Relaxed structures: Fm-3m DyH2(111) on P-4m2 InGaSb2(112) [zincblende (110)]

10 cells of DyH2(111) on 2 of InGaSb2(112), with [1-21] along [1-10]; the film is strained by −0.7% and −1.9% in the plane and +0.5% along its normal. The learned potential PET-MAD placed the film on the substrate, for up to three pairs of terminations. DFT then relaxed up to 6 Å on each side of the interface, with the rest of the substrate held and the rest of the film rigid, and the same atoms of each slab alone.

The interface (40 Dy, 20 Ga, 80 H, 20 In and 40 Sb atoms), relaxed in r2SCAN+rVV10:
200
Lattice="6.2857 0 0 0 17.9242 0 0 0 48" pbc="T T F"
Sb 1.496 8.559 7.439
Sb 1.496 17.521 7.439
Sb 1.278 4.318 7.59
Sb 1.278 13.28 7.59
In 2.678 1.993 8.282
Ga 2.702 6.405 8.346
In 2.678 10.956 8.282
Ga 2.702 15.367 8.346
In 0.081 8.692 9.915
In 0.081 17.654 9.915
Ga 0.04 4.2 9.963
Sb 4.767 6.367 9.969
Ga 0.04 13.162 9.963
Sb 4.767 15.329 9.969
Sb 4.758 2.045 10.124
Sb 4.758 11.007 10.124
Sb 1.571 4.149 12.177
Sb 1.571 13.111 12.177
Ga 3.143 1.987 12.254
In 3.143 6.468 12.254
Sb 1.571 8.787 12.332
Ga 3.143 10.949 12.254
In 3.143 15.43 12.254
Sb 1.571 17.749 12.332
Sb 4.714 1.944 14.417
Sb 4.714 10.906 14.417
In 0 4.263 14.495
Ga 0 8.745 14.495
In 0 13.226 14.495
Ga 0 17.707 14.495
Sb 4.714 6.583 14.572
Sb 4.714 15.545 14.572
In 3.143 2.059 16.735
Ga 3.143 6.54 16.735
Sb 1.571 8.702 16.657
In 3.143 11.021 16.735
Ga 3.143 15.502 16.735
Sb 1.571 17.664 16.657
Sb 1.571 4.378 16.812
Sb 1.571 13.341 16.812
Sb 4.714 6.498 18.898
Sb 4.714 15.46 18.898
Ga 0 4.336 18.975
In 0 8.817 18.975
Ga 0 13.298 18.975
In 0 17.779 18.975
Sb 4.714 2.174 19.052
Sb 4.714 11.136 19.052
Sb 1.571 4.294 21.138
Sb 1.571 13.256 21.138
Ga 3.143 2.132 21.215
In 3.143 6.613 21.215
Ga 3.143 11.094 21.215
In 3.143 15.575 21.215
Sb 1.571 8.932 21.293
Sb 1.571 17.894 21.293
Sb 4.707 2.071 23.312
In 6.232 4.392 23.386
Ga 6.206 17.822 23.35
Sb 4.746 6.739 23.517
Ga 0.013 8.941 23.488
Sb 4.638 11.048 23.53
In 0.08 13.278 23.541
Sb 4.765 15.617 23.5
In 3.036 2.179 25.516
Sb 1.471 17.803 25.459
Ga 3.083 6.569 25.583
Ga 3.127 15.739 25.575
Sb 1.457 4.463 25.7
Sb 1.606 8.798 25.665
Sb 1.651 13.539 25.897
In 3.277 11.143 26.104
Sb 4.477 2.24 27.913
Sb 4.341 6.132 27.909
Sb 4.42 16.003 27.886
In 0.29 0.182 27.951
Ga 0.156 4.212 28.033
In 0.274 8.071 28.016
Ga 0.255 14.238 28.099
Sb 5.202 11.155 28.321
H 1.955 9.504 29.91
H 1.969 12.827 29.894
H 1.945 2.208 30.007
H 1.92 5.847 30.123
H 1.927 16.484 30.101
Dy 2.988 0.38 30.281
Dy 2.983 4.035 30.274
Dy 2.972 7.636 30.416
Dy 2.973 14.694 30.421
H 5.093 0.37 30.472
Dy 6.162 2.215 30.459
H 5.077 4.043 30.48
Dy 6.136 5.881 30.498
H 5.071 7.671 30.531
Dy 6.146 16.447 30.525
H 5.07 14.669 30.585
Dy 6.202 9.416 30.74
Dy 3.064 11.164 30.714
Dy 6.209 12.919 30.699
H 0.968 0.39 31.31
H 3.99 2.209 31.277
H 0.962 4.026 31.312
H 3.993 5.825 31.315
H 3.995 16.514 31.312
H 0.969 7.621 31.383
H 4.02 9.327 31.359
H 1.041 11.175 31.419
H 4.022 12.999 31.351
H 0.976 14.705 31.384
H 5.101 11.168 31.745
H 3.018 0.415 32.639
H 3.017 4.007 32.641
H 6.144 2.209 32.707
H 6.156 5.794 32.743
H 3.019 7.568 32.712
H 3.026 14.771 32.712
H 6.155 16.547 32.752
H 6.148 9.342 32.896
H 3 11.172 32.864
H 6.153 13.004 32.873
Dy 4.042 2.21 33.539
Dy 0.95 0.423 33.562
Dy 0.947 3.994 33.563
Dy 4.052 5.791 33.563
Dy 0.959 7.591 33.602
Dy 4.035 9.367 33.603
Dy 0.952 11.176 33.627
Dy 4.042 12.975 33.601
Dy 0.964 14.751 33.602
Dy 4.046 16.554 33.564
H 5.133 0.426 34.281
H 1.983 2.211 34.291
H 5.133 3.994 34.281
H 1.984 5.776 34.295
H 5.131 7.575 34.306
H 1.974 9.378 34.343
H 5.116 11.171 34.347
H 1.98 12.968 34.342
H 5.134 14.771 34.303
H 1.982 16.567 34.299
H 0.93 0.419 35.782
H 4.073 2.211 35.782
H 0.93 4.004 35.782
H 4.073 5.796 35.782
H 0.93 7.588 35.782
H 4.073 9.381 35.782
H 0.93 11.173 35.782
H 4.073 12.966 35.782
H 0.93 14.758 35.782
H 4.073 16.551 35.782
Dy 5.13 0.419 36.545
Dy 1.987 2.212 36.545
Dy 5.13 4.004 36.545
Dy 1.987 5.796 36.545
Dy 5.13 7.589 36.545
Dy 1.987 9.381 36.545
Dy 5.13 11.174 36.545
Dy 1.987 12.966 36.545
Dy 5.13 14.758 36.545
Dy 1.987 16.551 36.545
H 3.041 0.42 37.34
H 6.184 2.212 37.34
H 3.041 4.005 37.34
H 6.184 5.797 37.34
H 3.041 7.589 37.34
H 6.184 9.382 37.34
H 3.041 11.174 37.34
H 6.184 12.967 37.34
H 3.041 14.759 37.34
H 6.184 16.551 37.34
H 5.134 0.417 38.823
H 1.991 2.21 38.823
H 5.134 4.002 38.823
H 1.991 5.795 38.823
H 5.134 7.587 38.823
H 1.991 9.379 38.823
H 5.134 11.172 38.823
H 1.991 12.964 38.823
H 5.134 14.757 38.823
H 1.991 16.549 38.823
Dy 3.044 0.418 39.532
Dy 6.187 2.21 39.532
Dy 3.044 4.003 39.532
Dy 6.187 5.795 39.532
Dy 3.044 7.587 39.532
Dy 6.187 9.38 39.532
Dy 3.044 11.172 39.532
Dy 6.187 12.965 39.532
Dy 3.044 14.757 39.532
Dy 6.187 16.549 39.532
H 0.957 0.421 40.481
H 4.1 2.214 40.481
H 0.957 4.006 40.481
H 4.1 5.799 40.481
H 0.957 7.591 40.481
H 4.1 9.383 40.481
H 0.957 11.176 40.481
H 4.1 12.968 40.481
H 0.957 14.761 40.481
H 4.1 16.553 40.481

The strained slab of Fm-3m DyH2(111) alone (40 Dy and 80 H atoms), relaxed in r2SCAN+rVV10:
120
Lattice="6.2857 0 0 0 17.9242 0 0 0 24" pbc="T T F"
H 5.068 0.443 6.634
H 1.926 2.235 6.634
H 5.069 4.027 6.634
H 1.926 5.82 6.634
H 5.069 7.612 6.634
H 1.926 9.405 6.634
H 5.069 11.197 6.634
H 1.926 12.99 6.634
H 5.069 14.782 6.634
H 1.926 16.575 6.634
Dy 2.979 0.443 7.598
Dy 6.122 2.235 7.598
Dy 2.979 4.028 7.598
Dy 6.122 5.82 7.598
Dy 2.979 7.612 7.598
Dy 6.122 9.405 7.598
Dy 2.979 11.197 7.598
Dy 6.122 12.99 7.598
Dy 2.979 14.782 7.598
Dy 6.122 16.575 7.598
H 0.894 0.443 8.251
H 4.037 2.235 8.251
H 0.894 4.027 8.251
H 4.037 5.82 8.251
H 0.894 7.612 8.251
H 4.037 9.405 8.251
H 0.894 11.197 8.251
H 4.037 12.99 8.251
H 0.894 14.782 8.251
H 4.037 16.575 8.251
H 2.988 0.443 9.742
H 6.131 2.236 9.742
H 2.988 4.028 9.742
H 6.131 5.82 9.742
H 2.988 7.613 9.742
H 6.131 9.405 9.742
H 2.988 11.197 9.742
H 6.131 12.99 9.742
H 2.988 14.782 9.742
H 6.131 16.575 9.742
Dy 0.902 0.443 10.512
Dy 4.045 2.236 10.512
Dy 0.902 4.028 10.512
Dy 4.045 5.82 10.512
Dy 0.902 7.613 10.512
Dy 4.045 9.405 10.512
Dy 0.902 11.198 10.512
Dy 4.045 12.99 10.512
Dy 0.902 14.782 10.512
Dy 4.045 16.575 10.512
H 5.1 0.443 11.29
H 1.958 2.236 11.29
H 5.1 4.028 11.29
H 1.958 5.821 11.29
H 5.1 7.613 11.29
H 1.958 9.405 11.29
H 5.101 11.198 11.29
H 1.958 12.99 11.29
H 5.1 14.783 11.29
H 1.958 16.575 11.29
H 0.904 0.444 12.737
H 4.047 2.236 12.737
H 0.904 4.029 12.737
H 4.047 5.821 12.737
H 0.904 7.614 12.737
H 4.047 9.406 12.737
H 0.904 11.198 12.737
H 4.047 12.991 12.737
H 0.904 14.783 12.737
H 4.047 16.576 12.737
Dy 5.104 0.444 13.501
Dy 1.961 2.236 13.501
Dy 5.104 4.029 13.501
Dy 1.961 5.821 13.501
Dy 5.104 7.614 13.501
Dy 1.961 9.406 13.501
Dy 5.104 11.199 13.501
Dy 1.961 12.991 13.501
Dy 5.104 14.783 13.501
Dy 1.961 16.576 13.501
H 3.015 0.445 14.296
H 6.158 2.237 14.296
H 3.015 4.029 14.296
H 6.158 5.822 14.296
H 3.015 7.614 14.296
H 6.158 9.407 14.296
H 3.015 11.199 14.296
H 6.158 12.992 14.296
H 3.015 14.784 14.296
H 6.158 16.576 14.296
H 5.108 0.442 15.779
H 1.965 2.235 15.779
H 5.108 4.027 15.779
H 1.965 5.819 15.779
H 5.108 7.612 15.779
H 1.965 9.404 15.779
H 5.108 11.197 15.779
H 1.965 12.989 15.779
H 5.108 14.782 15.779
H 1.965 16.574 15.779
Dy 3.017 0.443 16.488
Dy 6.16 2.235 16.488
Dy 3.017 4.027 16.488
Dy 6.16 5.82 16.488
Dy 3.017 7.612 16.488
Dy 6.16 9.405 16.488
Dy 3.017 11.197 16.488
Dy 6.16 12.99 16.488
Dy 3.017 14.782 16.488
Dy 6.16 16.574 16.488
H 0.93 0.446 17.437
H 4.073 2.239 17.437
H 0.93 4.031 17.437
H 4.073 5.824 17.437
H 0.93 7.616 17.437
H 4.073 9.409 17.437
H 0.93 11.201 17.437
H 4.073 12.993 17.437
H 0.93 14.786 17.437
H 4.073 16.578 17.437
